Relaxed structures from a DFT study of a Si dangling bond (backed by two Si and one Ge, a model of the Pb1 centre) near the interface of SiO2 on Si0.75Ge0.25(001) strained to Si

They can include metastable forms and reference structures, such as a clean host or a free molecule. Learned potentials proposed many of the starting structures, and made any amorphous part.

A reaction's end (FGe20H6O69Si113, net moment 1 μB), relaxed in r2SCAN:
209
Lattice="10.8886 0 0 0 10.8886 0 0.5327 0.1803 30.2467" pbc="T T T"
O 2.81 8.21 0.145
O 8.325 2.723 0.238
Si 4.4 4.121 0.633
Si 1.652 7.114 0.582
Si 3.935 9.33 0.62
Si 1.282 1.295 0.703
Si 7.449 7.394 0.749
Si 9.142 9.117 0.737
Si 7.25 1.577 0.753
Si 9.439 3.795 0.823
Si 2.807 5.428 1.835
Si 5.578 8.217 1.934
Si 2.829 0.057 1.96
Si 5.684 2.782 2.048
Si 8.318 5.54 1.956
Si 0.094 8.217 1.956
Si 8.291 10.865 2.086
Si 0.044 2.625 2.166
Si 4.198 6.791 3.248
Si 4.213 1.421 3.317
Si 1.496 4.088 3.309
Si 1.467 9.572 3.331
Si 6.997 4.169 3.389
Si 9.695 6.824 3.365
Si 6.848 9.569 3.397
Si 9.61 1.297 3.51
Si 2.866 8.191 4.642
Si 2.872 2.779 4.7
Ge 0.135 5.43 4.748
Ge 5.529 5.465 4.734
Si 8.293 8.207 4.699
Ge 5.505 0.04 4.779
Si 8.309 2.777 4.772
Ge 0.122 10.84 4.83
Ge 1.516 1.416 6.141
Si 4.184 4.099 6.147
Ge 1.529 6.855 6.116
Ge 6.938 6.862 6.135
Si 4.149 9.521 6.13
Ge 6.924 1.432 6.164
Si 9.658 4.084 6.171
Si 9.604 9.499 6.18
Si 5.541 2.778 7.54
Si 11.013 2.752 7.546
Si 2.861 5.47 7.528
Si 8.297 5.455 7.514
Si 5.538 8.218 7.518
Si 10.998 8.174 7.519
Si 2.84 10.895 7.524
Si 8.286 10.911 7.534
Si 4.179 1.404 8.866
Si 9.63 1.401 8.9
Si 1.509 4.096 8.888
Si 6.94 4.107 8.888
Si 9.643 6.819 8.876
Si 4.194 6.855 8.897
Si 1.47 9.534 8.876
Si 6.907 9.563 8.885
Si 8.287 8.197 10.213
Si 2.88 2.768 10.266
Si 8.292 2.773 10.281
Ge 10.994 5.428 10.265
Ge 5.56 5.463 10.276
Si 2.841 8.222 10.269
Ge 5.517 10.936 10.268
Ge 10.987 10.89 10.271
Si 9.583 9.524 11.631
Ge 1.52 1.396 11.66
Ge 6.885 1.449 11.698
Si 4.216 4.097 11.696
Si 9.642 4.093 11.699
Ge 1.501 6.816 11.671
Ge 6.958 6.86 11.676
Si 4.151 9.593 11.678
Si 11.017 2.727 13.032
Si 10.928 8.157 12.98
Si 5.541 8.255 12.988
Si 8.214 10.866 12.994
Si 2.892 5.452 13.073
Si 8.314 5.47 13.08
Si 2.842 10.94 13.124
Si 5.545 2.818 13.167
Si 9.594 1.328 14.276
Si 1.399 9.473 14.309
Si 1.539 4.03 14.401
Si 4.25 6.911 14.37
Si 6.866 9.551 14.415
Si 4.18 1.448 14.545
Si 6.979 4.184 14.521
Si 9.617 6.863 14.456
Si 10.887 10.789 15.605
Si 8.393 2.719 15.732
Ge 11.116 5.498 15.685
Si 2.792 8.205 15.682
Si 8.265 8.27 15.805
Si 3.032 2.992 15.946
Ge 5.75 5.776 15.853
Ge 5.561 10.933 15.881
O 1.083 0.932 16.281
Si 7.247 1.206 17.12
Si 4.167 4.654 17.089
Si 1.77 6.63 17.081
Si 3.941 9.649 17.09
Si 9.392 9.813 17.124
Si 9.903 3.336 17.434
Si 0.895 1.943 17.534
O 2.369 2.619 17.459
Ge 6.917 7.229 17.485
O 2.965 5.648 17.619
O 8.326 10.962 17.645
H 10.073 4.76 17.785
H 3.011 10.578 17.787
O 6.64 2.06 18.371
O 4.931 4.071 18.401
O 1.041 7.271 18.384
O 9.942 9.031 18.463
Si 5.309 8.582 18.607
O 0.541 1.029 18.828
F 9.272 2.717 18.799
Si 6.26 3.462 19.085
O 7.485 4.54 19.063
O 9.553 6.475 19.194
Si 10.6 7.723 19.175
Si 7.972 6.073 19.361
O 5.939 9.848 19.458
O 4.715 7.543 19.744
Si 10.995 1.142 20.387
O 5.858 3.155 20.606
O 9.405 1.02 20.726
O 11.062 8.132 20.668
O 0.684 2.553 20.901
O 4.73 0.801 21.031
O 7.723 6.335 20.957
Si 5.67 10.385 20.969
O 0.784 10.729 21.093
O 3.276 2.937 21.242
Si 4.534 7.665 21.358
Si 4.753 2.357 21.471
O 1.603 4.923 21.637
O 7.095 10.774 21.595
O 3.018 7.24 21.729
Si 10.995 9.385 21.692
Si 1.796 3.302 21.795
O 4.903 9.193 21.77
Si 8.644 0.169 21.879
O 9.421 9.644 22.004
O 5.503 6.67 22.175
Si 7.002 6.124 22.399
Si 2.345 6.024 22.561
O 7.005 4.569 22.87
O 5.244 2.542 23.004
O 0.87 9.059 23.068
O 8.746 0.974 23.27
O 1.544 2.781 23.301
O 3.515 5.214 23.335
O 7.674 6.99 23.595
O 1.367 6.594 23.71
Si 6.234 3.516 23.841
H 1.999 3.197 24.041
Si 0.68 7.959 24.23
O 10.021 7.658 24.468
Si 8.109 1.216 24.725
O 7.242 2.582 24.687
O 5.371 4.373 24.912
Si 3.945 5.118 24.881
Si 8.563 7.209 24.929
O 7.194 10.816 25.142
O 2.772 4.209 25.546
O 4.054 6.583 25.545
O 1.32 8.492 25.598
O 9.343 1.428 25.748
O 8.661 5.805 25.75
O 7.983 8.387 25.891
O 5.458 8.831 25.932
H 2.767 10.537 25.996
Si 6.898 9.567 26.14
O 0.765 2.711 26.379
Si 4.562 7.668 26.639
Si 2.131 9.397 26.665
Si 2.042 3.583 26.843
Si 10.168 2.242 26.865
O 9.355 3.609 27.208
Si 8.958 5.186 27.218
O 3.279 8.413 27.292
O 3.113 2.628 27.582
O 6.931 10.194 27.643
O 5.287 4.165 27.656
O 5.428 6.842 27.743
O 1.636 4.805 27.811
O 1.113 9.963 27.792
O 10.182 6.039 27.889
O 5.371 1.459 27.963
O 10.373 1.204 28.1
O 7.612 5.348 28.092
Si 4.567 2.83 28.251
Si 6.025 5.454 28.333
Si 6.158 0.246 28.71
Si 0.575 5.556 28.766
Si 11.034 10.779 28.799
O 9.916 9.765 29.404
O 1.367 6.766 29.492
O 5.106 10.211 29.527
H 7.696 7.345 29.56
O 7.223 0.953 29.692
O 4.421 3.124 29.841
O 10.906 4.488 29.835
O 5.748 5.387 29.936
H 2.329 2.423 29.958
O 0.962 0.351 30.112

A reaction's end (FGe20H6O69Si113, net moment 1 μB), relaxed in r2SCAN:
209
Lattice="10.8886 0 0 0 10.8886 0 0.5327 0.1803 30.2467" pbc="T T T"
O 2.813 8.215 0.143
O 8.323 2.726 0.241
Si 4.417 4.122 0.637
Si 1.656 7.12 0.589
Si 3.937 9.335 0.621
Si 1.292 1.3 0.704
Si 9.15 9.12 0.744
Si 7.254 1.578 0.763
Si 9.438 3.797 0.828
Si 7.457 7.398 0.752
Si 2.814 5.428 1.83
Si 5.582 8.221 1.932
Si 2.833 0.059 1.964
Si 8.322 5.543 1.961
Si 0.1 8.221 1.965
Si 5.69 2.783 2.058
Si 8.297 10.866 2.092
Si 0.045 2.624 2.165
Si 4.202 6.793 3.246
Si 4.216 1.422 3.323
Si 1.5 4.089 3.305
Si 1.472 9.576 3.337
Si 7.002 4.172 3.394
Si 9.7 6.825 3.37
Si 6.851 9.569 3.4
Si 9.614 1.298 3.513
Si 2.87 8.191 4.642
Si 2.873 2.781 4.701
Ge 5.53 5.468 4.734
Si 8.294 8.206 4.702
Ge 5.508 0.04 4.783
Si 8.311 2.776 4.774
Ge 0.14 5.429 4.75
Ge 0.125 10.843 4.834
Ge 1.516 1.42 6.144
Si 4.186 4.101 6.146
Ge 1.533 6.856 6.118
Ge 6.939 6.861 6.136
Si 4.15 9.52 6.131
Ge 6.927 1.432 6.167
Si 9.66 4.081 6.171
Si 9.606 9.5 6.18
Si 5.542 2.779 7.538
Si 2.864 5.471 7.53
Si 8.298 5.45 7.511
Si 5.538 8.215 7.519
Si 10.999 8.175 7.519
Si 2.839 10.895 7.521
Si 8.288 10.909 7.536
Si 11.009 2.75 7.551
Si 4.178 1.404 8.86
Si 9.629 1.394 8.908
Si 1.505 4.099 8.884
Si 6.941 4.105 8.889
Si 9.645 6.813 8.868
Si 4.197 6.854 8.901
Si 1.469 9.539 8.877
Si 6.909 9.559 8.883
Si 8.289 8.185 10.204
Si 2.869 2.763 10.255
Si 8.288 2.769 10.284
Ge 10.996 5.433 10.266
Ge 5.563 5.46 10.28
Si 2.841 8.227 10.266
Ge 5.516 10.933 10.259
Ge 10.986 10.884 10.285
Si 9.583 9.498 11.633
Ge 1.518 1.402 11.669
Ge 6.877 1.438 11.697
Si 4.199 4.092 11.679
Si 9.646 4.089 11.692
Ge 1.499 6.83 11.671
Ge 6.968 6.856 11.679
Si 4.152 9.596 11.673
Si 11.021 2.743 13.042
Si 10.927 8.151 13.009
Si 5.546 8.259 12.977
Si 8.212 10.843 12.977
Si 5.51 2.804 13.146
Si 2.892 5.457 13.054
Si 8.327 5.46 13.08
Si 2.845 10.939 13.125
Si 9.594 1.307 14.246
Si 4.254 6.911 14.346
Si 1.406 9.488 14.325
Si 1.53 4.084 14.401
Si 6.864 9.545 14.415
Si 6.958 4.155 14.467
Si 9.636 6.834 14.484
Si 4.157 1.451 14.562
Si 10.876 10.795 15.618
Si 8.34 2.677 15.674
Si 2.794 8.184 15.674
Ge 11.065 5.446 15.813
Ge 5.754 5.751 15.803
Si 8.249 8.233 15.797
Si 2.989 3.012 15.947
Ge 5.556 10.931 15.885
O 0.984 0.954 16.383
Si 9.989 3.687 16.95
Si 7.268 1.18 17.124
Si 4.199 4.638 17.067
Si 1.805 6.609 17.101
Si 3.949 9.62 17.084
Si 9.384 9.773 17.094
O 2.26 2.709 17.437
Si 0.743 2.116 17.498
Ge 6.92 7.164 17.476
O 3.05 5.68 17.624
O 8.343 10.934 17.636
H 3.019 10.545 17.793
O 5.026 4.04 18.341
O 6.746 2.007 18.433
O 1.098 7.324 18.383
O 9.941 9.004 18.44
Si 5.328 8.549 18.593
O 11.213 1.343 18.854
Si 6.313 3.419 19.087
O 7.593 4.434 19.117
O 9.584 6.423 19.119
Si 10.608 7.691 19.13
F 0.887 4.596 19.212
Si 8.018 6.003 19.334
O 5.947 9.815 19.463
O 4.726 7.512 19.73
H 1.112 4.863 20.091
Si 10.905 1.206 20.419
O 5.825 3.139 20.591
O 9.307 1.112 20.735
O 11.011 8.075 20.653
O 7.76 6.31 20.929
O 0.684 10.703 20.933
O 4.689 0.778 21.011
Si 5.639 10.366 20.96
O 0.638 2.484 21.162
O 3.257 2.905 21.304
Si 4.545 7.633 21.337
Si 4.748 2.328 21.472
Si 10.928 9.378 21.606
O 7.033 10.804 21.624
O 1.587 4.875 21.698
O 3.027 7.19 21.695
O 4.88 9.167 21.761
Si 8.588 0.191 21.869
Si 1.813 3.24 21.943
O 9.358 9.656 21.907
O 5.526 6.648 22.154
Si 7.032 6.107 22.369
Si 2.345 6.028 22.582
O 7.022 4.552 22.846
O 5.268 2.515 22.997
O 0.816 9.105 22.989
O 8.753 0.934 23.286
O 3.499 5.213 23.362
O 1.641 2.801 23.474
O 7.705 6.974 23.565
O 1.356 6.65 23.685
Si 6.254 3.504 23.825
H 2.121 3.247 24.182
Si 0.672 8.031 24.183
O 10.023 7.717 24.467
Si 8.122 1.209 24.737
O 7.264 2.58 24.678
O 5.389 4.367 24.891
Si 3.969 5.12 24.9
Si 8.574 7.216 24.911
O 7.198 10.823 25.167
O 4.086 6.59 25.542
O 1.354 8.596 25.514
O 2.802 4.219 25.585
O 9.364 1.435 25.747
O 8.699 5.812 25.727
O 7.96 8.373 25.877
O 5.446 8.852 25.958
H 2.821 10.587 26.055
Si 6.897 9.567 26.156
O 0.777 2.727 26.409
Si 4.556 7.677 26.653
Si 2.14 9.434 26.653
Si 10.174 2.253 26.874
Si 2.058 3.588 26.878
O 9.351 3.617 27.201
Si 8.97 5.198 27.204
O 3.248 8.401 27.278
O 3.129 2.623 27.6
O 5.295 4.171 27.652
O 6.949 10.184 27.661
O 1.66 4.813 27.841
O 5.411 6.85 27.763
O 1.091 9.969 27.764
O 10.198 6.041 27.878
O 5.398 1.462 27.955
O 10.366 1.214 28.109
O 7.614 5.378 28.059
Si 4.591 2.829 28.255
Si 6.032 5.462 28.332
Si 6.168 0.245 28.717
Si 0.579 5.564 28.777
Si 11.037 10.786 28.796
O 9.926 9.773 29.412
O 1.359 6.779 29.503
O 5.1 10.217 29.523
H 7.71 7.347 29.562
O 7.226 0.95 29.705
O 4.452 3.119 29.843
O 10.897 4.493 29.834
O 5.775 5.381 29.937
H 2.349 2.442 29.978
O 0.995 0.357 30.088

A reaction's end (FGe20H6O69Si113, net moment 1 μB), relaxed in r2SCAN:
209
Lattice="10.8886 0 0 0 10.8886 0 0.5327 0.1803 30.2467" pbc="T T T"
O 2.817 8.204 0.145
O 8.33 2.715 0.241
Si 4.405 4.123 0.629
Si 1.659 7.109 0.586
Si 3.939 9.326 0.618
Si 1.283 1.29 0.703
Si 9.145 9.112 0.738
Si 7.252 1.571 0.753
Si 9.444 3.786 0.828
Si 7.455 7.386 0.751
Si 2.814 5.422 1.838
Si 5.582 8.211 1.934
Si 2.829 0.047 1.959
Si 5.684 2.776 2.044
Si 8.322 5.532 1.959
Si 0.098 8.21 1.958
Si 8.293 10.857 2.087
Si 0.048 2.616 2.171
Si 4.216 1.411 3.315
Si 1.502 4.079 3.311
Si 4.205 6.783 3.251
Si 1.472 9.561 3.333
Si 7.001 4.158 3.389
Si 9.701 6.813 3.367
Si 6.853 9.559 3.4
Si 9.614 1.285 3.512
Si 2.871 8.179 4.645
Si 2.877 2.767 4.701
Ge 5.534 5.453 4.735
Si 8.298 8.194 4.702
Ge 5.508 0.03 4.781
Si 8.312 2.764 4.773
Ge 0.14 5.418 4.753
Ge 0.126 10.827 4.832
Ge 1.522 1.401 6.142
Si 4.191 4.085 6.148
Ge 1.536 6.842 6.122
Ge 6.945 6.847 6.137
Si 4.154 9.508 6.133
Ge 6.93 1.418 6.168
Si 9.662 4.067 6.173
Si 9.61 9.484 6.182
Si 11.016 2.73 7.548
Si 5.547 2.764 7.544
Si 8.302 5.438 7.516
Si 2.868 5.453 7.532
Si 5.543 8.2 7.52
Si 11.003 8.16 7.525
Si 2.845 10.88 7.527
Si 8.292 10.893 7.538
Si 4.186 1.387 8.869
Si 9.638 1.376 8.909
Si 1.512 4.074 8.885
Si 6.946 4.092 8.896
Si 4.203 6.836 8.902
Si 9.649 6.8 8.878
Si 1.476 9.521 8.882
Si 6.914 9.542 8.888
Si 8.291 8.172 10.218
Si 2.879 2.746 10.266
Si 8.3 2.753 10.284
Ge 5.567 5.446 10.288
Ge 11 5.405 10.263
Si 2.848 8.204 10.268
Ge 5.527 10.916 10.268
Ge 10.991 10.865 10.291
Si 9.592 9.482 11.647
Ge 1.528 1.377 11.674
Ge 6.898 1.423 11.7
Si 4.212 4.074 11.695
Si 9.65 4.071 11.701
Ge 1.511 6.79 11.663
Ge 6.972 6.839 11.693
Si 4.163 9.57 11.676
Si 11.034 2.727 13.044
Si 10.928 8.094 12.994
Si 5.553 8.243 12.996
Si 8.23 10.84 12.999
Si 2.902 5.438 13.074
Si 8.326 5.437 13.095
Si 2.852 10.905 13.125
Si 5.541 2.789 13.153
Si 9.615 1.31 14.274
Si 1.409 9.421 14.293
Si 1.539 4.059 14.415
Si 4.262 6.894 14.374
Si 6.876 9.538 14.427
Si 4.188 1.421 14.54
Si 6.966 4.149 14.507
Si 9.637 6.804 14.499
Si 10.901 10.738 15.578
Si 8.362 2.676 15.721
Si 2.795 8.168 15.696
Ge 11.068 5.414 15.833
Si 8.267 8.231 15.801
Si 3.04 2.976 15.918
Ge 5.762 5.754 15.852
Ge 5.571 10.924 15.903
O 1.143 0.8 16.299
Si 10.137 3.557 16.971
Si 4.193 4.608 17.077
Si 1.804 6.585 17.118
Si 3.947 9.62 17.094
Si 9.414 9.769 17.093
Si 7.286 1.17 17.155
Si 0.876 1.939 17.417
O 2.369 2.581 17.425
Ge 6.937 7.198 17.495
O 3.008 5.605 17.643
O 8.365 10.919 17.646
H 3.027 10.538 17.818
O 4.968 3.951 18.346
O 1.1 7.238 18.431
O 10.002 9.001 18.418
O 6.783 2.017 18.455
F 9.848 3.853 18.532
Si 5.336 8.576 18.603
O 0.349 1.203 18.756
Si 6.289 3.418 19.101
O 7.481 4.515 19.101
O 9.576 6.459 19.168
Si 10.628 7.698 19.165
Si 8.006 6.039 19.365
O 5.93 9.872 19.444
O 4.758 7.543 19.751
Si 10.928 1.25 20.342
O 5.841 3.135 20.612
O 9.336 1.186 20.694
O 11.041 8.153 20.661
O 0.675 2.614 20.891
Si 5.639 10.428 20.945
O 4.647 0.809 21.011
O 7.756 6.324 20.959
O 0.704 10.792 20.973
O 3.258 2.993 21.236
Si 4.567 7.683 21.36
Si 4.713 2.363 21.467
O 1.588 4.984 21.629
Si 10.934 9.456 21.614
O 7.041 10.912 21.558
O 3.043 7.283 21.716
Si 8.597 0.275 21.826
Si 1.78 3.364 21.787
O 4.936 9.213 21.768
O 9.353 9.732 21.866
O 5.529 6.686 22.182
Si 7.024 6.119 22.396
Si 2.334 6.089 22.546
O 6.99 4.563 22.863
O 5.209 2.542 23.001
O 0.785 9.176 23.014
O 8.737 0.999 23.257
O 1.527 2.836 23.291
O 3.481 5.262 23.338
O 7.711 6.979 23.587
H 9.968 4.101 23.691
O 1.349 6.706 23.661
Si 6.207 3.516 23.831
H 1.97 3.257 24.036
Si 0.666 8.072 24.184
O 10.023 7.747 24.489
Si 8.095 1.225 24.714
O 7.208 2.578 24.682
O 5.344 4.382 24.895
Si 3.923 5.137 24.877
Si 8.58 7.229 24.928
O 7.194 10.814 25.126
O 2.749 4.223 25.536
O 1.361 8.624 25.516
O 4.042 6.593 25.554
O 9.327 1.445 25.738
O 8.707 5.826 25.745
O 7.955 8.38 25.893
O 5.438 8.848 25.937
Si 6.884 9.574 26.135
H 2.822 10.615 26.076
O 0.757 2.708 26.379
Si 4.544 7.682 26.645
Si 2.144 9.454 26.66
Si 2.033 3.586 26.837
Si 10.155 2.25 26.86
O 9.352 3.621 27.207
Si 8.963 5.2 27.217
O 3.253 8.423 27.286
O 3.113 2.636 27.568
O 5.282 4.175 27.647
O 6.927 10.206 27.634
O 1.628 4.804 27.809
O 5.406 6.856 27.752
O 1.092 9.975 27.777
O 10.178 6.044 27.913
O 5.37 1.467 27.963
O 10.35 1.208 28.095
O 7.601 5.371 28.064
Si 4.565 2.839 28.244
Si 6.018 5.466 28.325
Si 6.155 0.252 28.708
Si 0.576 5.552 28.776
Si 11.02 10.787 28.793
O 9.912 9.767 29.406
O 1.375 6.758 29.499
O 5.106 10.211 29.524
H 7.704 7.335 29.562
O 7.223 0.952 29.691
O 4.418 3.133 29.832
O 10.915 4.477 29.842
O 5.756 5.386 29.931
H 2.34 2.421 29.966
O 0.957 0.36 30.101

A reaction's end (FGe20H6O69Si113, net moment 1 μB), relaxed in HSE06:
209
Lattice="10.8886 0 0 0 10.8886 0 0.5327 0.1803 30.2467" pbc="T T T"
O 2.822 8.207 0.171
O 8.322 2.727 0.269
Si 4.426 4.13 0.647
Si 1.666 7.112 0.609
Si 3.942 9.328 0.644
Si 1.298 1.288 0.716
Si 7.254 1.576 0.778
Si 7.469 7.396 0.78
Si 9.162 9.122 0.762
Si 9.438 3.794 0.851
Si 2.828 5.429 1.849
Si 5.589 8.216 1.95
Si 2.829 0.046 1.982
Si 8.325 5.539 1.985
Si 0.106 8.214 1.98
Si 5.688 2.779 2.067
Si 8.299 10.864 2.104
Si 0.051 2.615 2.174
Si 4.213 1.418 3.329
Si 1.507 4.082 3.31
Si 4.208 6.793 3.262
Si 7.001 4.167 3.405
Si 9.704 6.823 3.383
Si 1.474 9.566 3.352
Si 6.856 9.566 3.409
Si 9.616 1.296 3.523
Si 2.876 2.778 4.707
Ge 5.533 5.464 4.745
Si 2.875 8.187 4.653
Si 8.298 8.205 4.708
Ge 5.509 0.038 4.787
Si 8.314 2.774 4.779
Ge 0.146 5.422 4.755
Ge 0.125 10.838 4.842
Ge 1.517 1.418 6.149
Ge 1.536 6.851 6.124
Ge 6.942 6.86 6.142
Si 4.152 9.518 6.136
Ge 6.928 1.429 6.17
Si 4.186 4.097 6.152
Si 9.662 4.078 6.174
Si 9.605 9.496 6.187
Si 5.542 2.777 7.539
Si 8.301 5.447 7.511
Si 2.866 5.466 7.534
Si 5.539 8.214 7.521
Si 11 8.172 7.52
Si 2.842 10.891 7.523
Si 8.288 10.906 7.538
Si 11.009 2.748 7.553
Si 4.178 1.403 8.858
Si 9.628 1.393 8.905
Si 1.506 4.096 8.883
Si 6.943 4.102 8.885
Si 9.645 6.812 8.865
Si 4.196 6.854 8.9
Si 1.47 9.535 8.873
Si 6.91 9.557 8.882
Si 2.87 2.761 10.249
Si 8.289 8.183 10.198
Si 8.287 2.766 10.279
Ge 10.996 5.433 10.261
Ge 5.564 5.458 10.272
Si 2.839 8.225 10.261
Ge 5.518 10.933 10.256
Ge 10.985 10.882 10.278
Si 9.583 9.496 11.624
Ge 1.518 1.399 11.66
Ge 6.878 1.437 11.696
Si 4.199 4.09 11.669
Si 9.642 4.089 11.682
Ge 1.498 6.829 11.669
Ge 6.967 6.856 11.671
Si 4.148 9.596 11.664
Si 11.018 2.743 13.025
Si 2.894 5.453 13.044
Si 10.924 8.153 13.002
Si 5.54 8.258 12.963
Si 8.216 10.838 12.97
Si 5.506 2.804 13.138
Si 8.323 5.457 13.067
Si 2.843 10.937 13.114
Si 9.599 1.309 14.231
Si 4.251 6.911 14.332
Si 1.405 9.489 14.316
Si 1.526 4.08 14.382
Si 6.857 9.542 14.398
Si 4.151 1.45 14.547
Si 6.953 4.156 14.452
Si 9.625 6.836 14.467
Si 8.338 2.676 15.647
Si 10.87 10.793 15.603
Si 2.795 8.184 15.659
Ge 11.063 5.449 15.781
Ge 5.75 5.753 15.789
Si 8.229 8.224 15.78
Si 2.977 3.008 15.93
Ge 5.551 10.929 15.866
O 0.969 0.923 16.409
Si 9.991 3.685 16.913
Si 4.188 4.634 17.046
Si 7.266 1.183 17.096
Si 1.8 6.608 17.076
Si 3.95 9.618 17.073
Si 9.367 9.767 17.06
O 2.252 2.7 17.414
Si 0.736 2.114 17.489
Ge 6.908 7.16 17.471
O 3.039 5.675 17.597
O 8.337 10.935 17.6
H 3.018 10.544 17.772
O 5.022 4.037 18.314
O 1.08 7.321 18.348
O 6.747 2.018 18.397
O 9.932 8.999 18.397
Si 5.32 8.551 18.592
O 11.194 1.393 18.865
Si 6.306 3.419 19.063
O 7.582 4.436 19.103
O 9.571 6.434 19.107
Si 10.598 7.696 19.1
F 0.858 4.605 19.238
Si 8.012 6 19.329
O 5.935 9.816 19.459
O 4.723 7.52 19.733
H 1.096 4.86 20.111
Si 10.899 1.229 20.427
O 5.813 3.128 20.562
O 11.01 8.096 20.613
O 9.305 1.136 20.755
O 7.763 6.293 20.926
O 0.675 10.717 20.913
O 4.682 0.775 21.005
Si 5.635 10.368 20.954
O 0.64 2.49 21.186
O 3.256 2.905 21.301
Si 4.553 7.638 21.339
Si 4.744 2.325 21.456
Si 10.921 9.389 21.574
O 7.031 10.811 21.607
O 1.596 4.875 21.715
O 3.041 7.185 21.7
O 4.882 9.172 21.76
Si 8.584 0.192 21.864
O 9.351 9.66 21.871
Si 1.821 3.242 21.956
O 5.546 6.669 22.156
Si 7.043 6.109 22.37
Si 2.348 6.036 22.59
O 7.009 4.558 22.851
O 5.272 2.515 22.974
O 0.801 9.111 22.958
O 8.745 0.898 23.298
O 3.496 5.228 23.38
O 1.665 2.793 23.484
O 7.736 6.963 23.564
O 1.353 6.672 23.676
Si 6.246 3.498 23.815
H 2.122 3.254 24.194
Si 0.675 8.056 24.167
O 10.033 7.744 24.484
Si 8.117 1.206 24.74
O 7.259 2.572 24.658
O 5.373 4.338 24.891
Si 3.968 5.114 24.913
Si 8.588 7.227 24.915
O 7.191 10.832 25.194
O 1.376 8.642 25.476
O 2.793 4.228 25.598
O 4.107 6.576 25.558
O 9.359 1.454 25.741
O 8.726 5.833 25.742
O 7.954 8.381 25.869
O 5.446 8.848 25.981
H 2.843 10.606 26.092
Si 6.893 9.57 26.171
O 0.78 2.722 26.423
Si 2.145 9.444 26.649
Si 4.556 7.671 26.665
Si 10.173 2.254 26.874
Si 2.057 3.588 26.89
O 9.361 3.625 27.203
Si 8.98 5.205 27.213
O 3.237 8.391 27.267
O 3.136 2.635 27.609
O 5.312 4.165 27.666
O 6.937 10.183 27.677
O 5.401 6.845 27.782
O 1.079 9.959 27.755
O 1.649 4.803 27.856
O 10.201 6.039 27.907
O 5.39 1.461 27.987
O 10.357 1.2 28.096
O 7.617 5.388 28.053
Si 4.594 2.836 28.27
Si 6.038 5.462 28.342
Si 6.166 0.244 28.739
Si 0.58 5.557 28.801
Si 11.038 10.783 28.791
O 9.94 9.774 29.433
O 1.373 6.759 29.529
H 7.727 7.335 29.592
O 5.11 10.217 29.554
O 7.227 0.951 29.721
O 4.444 3.14 29.852
O 10.896 4.494 29.861
O 5.79 5.378 29.945
H 2.389 2.436 30.017
O 1.009 0.371 30.066
